Relaxed structures from a DFT study of a neutral In atom on Ge's site in clean Ge(001)-2×1

They can include metastable forms and reference structures, such as a clean host or a free molecule. Learned potentials proposed many of the starting structures, and made any amorphous part.

A slab (Ge111H16In), relaxed in r2SCAN+rVV10 with the first 32 atoms held:
128
Lattice="11.3144 0 0 0 11.3144 0 0 0 32.5" pbc="T T F"
H 3.415 0.586 6
H 9.072 0.586 6
H 5.071 2.242 6
H 10.728 2.242 6
H 0.586 3.415 6
H 6.244 3.415 6
H 2.242 5.071 6
H 7.899 5.071 6
H 3.415 6.244 6
H 9.072 6.244 6
H 5.071 7.899 6
H 10.728 7.899 6
H 0.586 9.072 6
H 6.244 9.072 6
H 2.242 10.728 6
H 7.899 10.728 6
Ge 4.243 1.414 7
Ge 9.9 1.414 7
Ge 1.414 4.243 7
Ge 7.072 4.243 7
Ge 4.243 7.072 7
Ge 9.9 7.072 7
Ge 1.414 9.9 7
Ge 7.072 9.9 7
Ge 0 0 8.414
Ge 5.657 0 8.414
Ge 2.829 2.829 8.414
Ge 8.486 2.829 8.414
Ge 0 5.657 8.414
Ge 5.657 5.657 8.414
Ge 2.829 8.486 8.414
Ge 8.486 8.486 8.414
Ge 1.415 1.415 9.824
Ge 7.074 1.397 9.815
Ge 4.243 4.243 9.831
Ge 9.917 4.24 9.809
Ge 1.397 7.074 9.815
Ge 7.072 7.072 9.825
Ge 4.24 9.917 9.809
Ge 9.9 9.9 9.83
Ge 2.83 0.003 11.249
Ge 0.003 2.83 11.249
Ge 5.671 2.809 11.235
Ge 8.506 5.643 11.222
Ge 2.809 5.671 11.235
Ge 5.644 8.506 11.222
Ge 11.311 8.484 11.262
Ge 8.484 11.31 11.262
Ge 7.13 4.194 12.591
Ge 4.194 7.13 12.59
Ge 4.239 1.418 12.668
Ge 9.916 1.409 12.667
Ge 1.418 4.239 12.668
Ge 9.886 7.065 12.669
Ge 1.408 9.916 12.667
Ge 7.065 9.886 12.669
Ge 0.004 0.004 14.105
Ge 2.798 2.798 14.111
Ge 8.505 2.832 14.082
In 5.664 5.664 14.111
Ge 11.31 5.653 14.087
Ge 2.832 8.505 14.082
Ge 8.493 8.493 14.113
Ge 5.653 11.31 14.087
Ge 1.399 1.399 15.53
Ge 7.069 1.426 15.479
Ge 4.175 4.175 15.544
Ge 9.897 4.254 15.526
Ge 1.426 7.069 15.479
Ge 4.254 9.897 15.526
Ge 9.908 9.908 15.485
Ge 7.131 7.13 15.595
Ge 8.48 0.005 16.899
Ge 5.636 2.804 16.924
Ge 2.803 5.637 16.924
Ge 0.005 8.48 16.899
Ge 11.311 2.835 16.965
Ge 8.514 5.68 16.993
Ge 5.681 8.513 16.993
Ge 2.836 11.311 16.965
Ge 9.873 1.396 18.341
Ge 7.046 4.224 18.333
Ge 4.224 7.046 18.332
Ge 1.396 9.872 18.342
Ge 4.274 1.413 18.375
Ge 1.413 4.274 18.375
Ge 9.953 7.091 18.376
Ge 7.091 9.953 18.376
Ge 5.675 0.019 19.816
Ge 8.422 2.776 19.767
Ge 2.886 2.886 19.768
Ge 5.64 5.641 19.765
Ge 0.019 5.676 19.816
Ge 2.776 8.422 19.767
Ge 8.55 8.55 19.77
Ge 11.297 11.297 19.762
Ge 1.437 1.44 21.068
Ge 9.86 4.216 21.089
Ge 7.097 7.1 21.068
Ge 4.214 9.862 21.089
Ge 7.053 1.406 21.307
Ge 4.269 4.268 21.288
Ge 1.407 7.051 21.307
Ge 9.928 9.927 21.29
Ge 2.821 0.001 22.472
Ge 11.313 2.825 22.473
Ge 8.473 5.661 22.482
Ge 5.658 8.476 22.482
Ge 8.492 0.003 22.752
Ge 5.657 2.838 22.759
Ge 2.84 5.656 22.759
Ge 0.005 8.49 22.752
Ge 4.088 1.441 24.07
Ge 9.879 1.565 24.081
Ge 1.446 4.084 24.072
Ge 7.22 4.221 24.091
Ge 9.749 7.103 24.073
Ge 4.225 7.217 24.09
Ge 7.108 9.744 24.075
Ge 1.568 9.875 24.081
Ge 0.703 0.699 24.872
Ge 10.62 4.96 24.852
Ge 6.363 6.359 24.888
Ge 4.966 10.615 24.852
Ge 2.396 2.39 25.689
Ge 8.935 3.273 25.684
Ge 8.061 8.056 25.697
Ge 3.277 8.931 25.684

A slab (Ge111H16In), relaxed in r2SCAN+rVV10 with the first 32 atoms held:
128
Lattice="11.3144 0 0 0 11.3144 0 0 0 32.5" pbc="T T F"
H 3.415 0.586 6
H 9.072 0.586 6
H 5.071 2.242 6
H 10.728 2.242 6
H 0.586 3.415 6
H 6.244 3.415 6
H 2.242 5.071 6
H 7.899 5.071 6
H 3.415 6.244 6
H 9.072 6.244 6
H 5.071 7.899 6
H 10.728 7.899 6
H 0.586 9.072 6
H 6.244 9.072 6
H 2.242 10.728 6
H 7.899 10.728 6
Ge 4.243 1.414 7
Ge 9.9 1.414 7
Ge 1.414 4.243 7
Ge 7.072 4.243 7
Ge 4.243 7.072 7
Ge 9.9 7.072 7
Ge 1.414 9.9 7
Ge 7.072 9.9 7
Ge 0 0 8.414
Ge 5.657 0 8.414
Ge 2.829 2.829 8.414
Ge 8.486 2.829 8.414
Ge 0 5.657 8.414
Ge 5.657 5.657 8.414
Ge 2.829 8.486 8.414
Ge 8.486 8.486 8.414
Ge 1.415 1.415 9.824
Ge 7.074 1.397 9.815
Ge 4.243 4.243 9.831
Ge 9.918 4.24 9.808
Ge 1.397 7.074 9.815
Ge 7.071 7.071 9.825
Ge 4.24 9.918 9.809
Ge 9.899 9.899 9.831
Ge 2.83 0.003 11.249
Ge 0.003 2.83 11.249
Ge 5.671 2.809 11.235
Ge 8.506 5.643 11.222
Ge 2.809 5.671 11.235
Ge 5.643 8.506 11.222
Ge 11.31 8.484 11.262
Ge 8.484 11.31 11.262
Ge 7.131 4.193 12.59
Ge 4.193 7.132 12.59
Ge 4.238 1.418 12.668
Ge 9.915 1.409 12.667
Ge 1.418 4.238 12.668
Ge 9.885 7.066 12.669
Ge 1.409 9.915 12.667
Ge 7.066 9.885 12.669
Ge 0.011 0.011 14.103
Ge 2.804 2.804 14.112
Ge 8.498 2.826 14.084
Ge 11.304 5.647 14.086
In 5.673 5.674 14.107
Ge 2.826 8.499 14.084
Ge 8.499 8.499 14.115
Ge 5.647 11.304 14.086
Ge 1.405 1.405 15.53
Ge 7.059 1.418 15.481
Ge 4.185 4.187 15.539
Ge 9.891 4.248 15.526
Ge 1.417 7.06 15.48
Ge 4.248 9.89 15.526
Ge 9.916 9.917 15.484
Ge 7.138 7.137 15.596
Ge 8.48 0.005 16.899
Ge 5.633 2.805 16.923
Ge 2.804 5.635 16.923
Ge 0.004 8.481 16.899
Ge 11.311 2.835 16.965
Ge 8.513 5.679 16.993
Ge 5.679 8.513 16.993
Ge 2.835 11.311 16.965
Ge 9.872 1.396 18.342
Ge 7.046 4.221 18.332
Ge 4.222 7.046 18.333
Ge 1.396 9.871 18.341
Ge 4.271 1.415 18.376
Ge 1.415 4.271 18.375
Ge 9.951 7.092 18.375
Ge 7.092 9.952 18.375
Ge 5.718 0.062 19.812
Ge 2.843 2.843 19.774
Ge 8.462 2.817 19.769
Ge 5.598 5.597 19.763
Ge 0.062 5.718 19.812
Ge 2.816 8.463 19.769
Ge 8.507 8.507 19.772
Ge 11.256 11.255 19.761
Ge 1.382 1.387 21.073
Ge 9.911 4.272 21.086
Ge 7.042 7.048 21.068
Ge 4.266 9.917 21.086
Ge 7.099 1.452 21.308
Ge 4.222 4.22 21.29
Ge 1.454 7.097 21.308
Ge 9.881 9.879 21.29
Ge 2.82 -0.001 22.475
Ge 11.306 2.826 22.474
Ge 8.471 5.661 22.481
Ge 5.654 8.477 22.479
Ge 8.492 0.001 22.753
Ge 5.658 2.838 22.761
Ge 2.841 5.655 22.761
Ge 0.005 8.49 22.753
Ge 4.274 1.257 24.073
Ge 10.057 1.382 24.085
Ge 1.265 4.262 24.069
Ge 7.042 4.401 24.093
Ge 9.932 6.916 24.072
Ge 4.406 7.035 24.094
Ge 6.923 9.921 24.068
Ge 1.389 10.053 24.084
Ge 2.135 2.124 24.864
Ge 9.187 3.525 24.863
Ge 7.797 7.786 24.87
Ge 3.533 9.18 24.863
Ge 0.445 0.438 25.697
Ge 10.881 5.213 25.68
Ge 6.107 6.1 25.713
Ge 5.224 10.87 25.679
